Orthorhombic Cu3AgMo2Te8 from first principles

This crystal was modelled from Cu2MoTe4 (P-42m; itself a constructed crystal) by replacing 25% of the Cu by Ag in an ordered pattern.

How was it computed?
r2SCAN+rVV10: meta-GGA DFT (VASP), gave the structure
HSE06: hybrid DFT (VASP), at the r2SCAN+rVV10 geometry
rev-vdW-DF2: plane-wave DFT (Quantum ESPRESSO), relaxed for itself
r2SCANh: hybrid DFT (VASP), at the r2SCAN+rVV10 geometry

Computing times, on virtual CPUs of a shared Intel Xeon server
Method | k-points | One run
r2SCAN+rVV10 (VASP) | 4×4×4 | not given
rev-vdW-DF2 (Quantum ESPRESSO) | 4×4×4 | 7.7 min on 8 CPUs
r2SCANh (VASP) | 2×2×2 | not given
HSE06 (VASP) | 2×2×2 | not given
One run is the wall time to compute the 14-atom cell from scratch, at fixed geometry with those k-points, plus any analysis of its bands, orbitals and charges, which differs between methods.

Spin-orbit coupling is left out of the properties listed below, though the crystal holds Te. r2SCANh is a global hybrid on r2SCAN.

Where are the atoms?
The crystal is orthorhombic (F222). Its primitive cell in fractional coordinates:
a, b, c = 8.24, 8.24, 8.426 Å; α, β, γ = 120.12°, 120.12°, 88.49°
Ag 0.75 0.75 0
Cu 0.25 0.25 0
Cu 0.2521 0.7521 0.0042
Cu 0.7479 0.2479 0.9958
Mo 0.0047 0.0047 0
Mo 0.4953 0.4953 0
Te 0.1495 0.903 0.2755
Te 0.6281 0.3721 0.2542
Te 0.6275 0.874 0.7245
Te 0.1178 0.3739 0.7458
Te 0.1261 0.3822 0.2542
Te 0.626 0.8725 0.2755
Te 0.1279 0.8719 0.7458
Te 0.597 0.3505 0.7245

What does the calculation predict?
Property | r2SCAN+rVV10 | HSE06 | rev-vdW-DF2 | r2SCANh
Band gap (eV) | 0.24 | 0.57 | 0.05 | 0.65
Formation energy (eV/atom) | −0.091 | n/a | 0.006 | n/a
Volume per atom (Å³) | 29.15 | n/a | 28.92 | n/a